Relaxed structures: CdAt2

One point defect at a time was put into CdAt2: Cd vacancy (site 1 of 2); At-on-Cd antisite (site 1 of 2); Cd interstitial. The perfect cell has 24 atoms. Its lattice was held, and the atoms relaxed.

CdAt2 (R-3m), relaxed in r2SCAN+D3(BJ):
{"group": "R-3m", "cell": {"a": 4.362, "c": 42.573}, "sites": [["At", "6c", 0, 0, 0.1247], ["At", "6c", 0, 0, 0.2913], ["Cd", "3a", 0, 0, 0], ["Cd", "3b", 0, 0, 0.5]]}

A neutral Cd vacancy (site 1 of 2) in CdAt2 (R-3m), 24-atom cell, spin-polarized, relaxed in r2SCAN+D3(BJ):
{"group": "R-3m", "cell": {"a": 8.724, "c": 42.573}, "sites": [["At", "6c", 0, 0, 0.1245], ["At", "6c", 0, 0, 0.2904], ["At", "18h", 0.0002, 0.5001, 0.1246], ["At", "18h", 0.0015, 0.5007, 0.2918], ["Cd", "3b", 0, 0, 0.5], ["Cd", "9d", 0, 0.5, 0.5], ["Cd", "9e", 0, 0.5, 0]]}

A neutral Cd vacancy (site 1 of 2) in CdAt2 (R-3m), 24-atom cell, spin-polarized, relaxed in rVV10 (doubtful):
{"group": "R-3m", "cell": {"a": 8.847, "c": 41.893}, "sites": [["At", "6c", 0, 0, 0.1226], ["At", "6c", 0, 0, 0.2887], ["At", "18h", 0.0003, 0.5001, 0.123], ["At", "18h", 0.0012, 0.5006, 0.7095], ["Cd", "3b", 0, 0, 0.5], ["Cd", "9d", 0, 0.5, 0.5], ["Cd", "9e", 0, 0.5, 0]]}

A neutral At-on-Cd antisite (site 1 of 2) in CdAt2 (R-3m), 24-atom cell, spin-polarized, relaxed in r2SCAN+D3(BJ):
{"group": "R-3m", "cell": {"a": 8.724, "c": 42.573}, "sites": [["At", "3a", 0, 0, 0], ["At", "6c", 0, 0, 0.1243], ["At", "6c", 0, 0, 0.2911], ["At", "18h", 0.0013, 0.5007, 0.8749], ["At", "18h", 0.0333, 0.5166, 0.2879], ["Cd", "3b", 0, 0, 0.5], ["Cd", "9d", 0, 0.5, 0.5], ["Cd", "9e", 0, 0.5, 0]]}

A neutral At-on-Cd antisite (site 1 of 2) in CdAt2 (R-3m), 24-atom cell, spin-polarized, relaxed in rVV10 (doubtful):
{"group": "R-3m", "cell": {"a": 8.847, "c": 41.893}, "sites": [["At", "3a", 0, 0, 0], ["At", "6c", 0, 0, 0.1222], ["At", "6c", 0, 0, 0.2897], ["At", "18h", 0.0019, 0.501, 0.8763], ["At", "18h", 0.0335, 0.5168, 0.2864], ["Cd", "3b", 0, 0, 0.5], ["Cd", "9d", 0, 0.5, 0.5], ["Cd", "9e", 0, 0.5, 0]]}

A neutral Cd interstitial in CdAt2 (R-3m), 24-atom cell, relaxed in r2SCAN+D3(BJ):
{"group": "R3m", "cell": {"a": 8.724, "c": 42.573}, "sites": [["At", "3a", 0, 0, 0.1262], ["At", "3a", 0, 0, 0.2917], ["At", "3a", 0, 0, 0.7089], ["At", "3a", 0, 0, 0.8775], ["At", "9b", 0, 0.5, 0.8774], ["At", "9b", 0.0093, 0.5047, 0.2887], ["At", "9b", 0.0155, 0.5078, 0.707], ["At", "9b", 0.1682, 0.3364, 0.4598], ["Cd", "3a", 0, 0, 0.4122], ["Cd", "3a", 0, 0, 0.5033], ["Cd", "3a", 0, 0, 0.9931], ["Cd", "9b", 0.1686, 0.3371, 0.8361], ["Cd", "9b", 0.1693, 0.3385, 0.3321]]}

A neutral Cd interstitial in CdAt2 (R-3m), 24-atom cell, relaxed in rVV10:
{"group": "R3m", "cell": {"a": 8.847, "c": 41.893}, "sites": [["At", "3a", 0, 0, 0.2106], ["At", "3a", 0, 0, 0.3787], ["At", "3a", 0, 0, 0.6245], ["At", "3a", 0, 0, 0.7908], ["At", "9b", 0.0033, 0.5016, 0.379], ["At", "9b", 0.0118, 0.5059, 0.787], ["At", "9b", 0.0195, 0.5098, 0.2081], ["At", "9b", 0.1702, 0.3403, 0.9588], ["Cd", "3a", 0, 0, 0.0042], ["Cd", "3a", 0, 0, 0.4914], ["Cd", "3a", 0, 0, 0.9119], ["Cd", "9b", 0.1691, 0.3383, 0.3363], ["Cd", "9b", 0.1696, 0.3392, 0.8323]]}
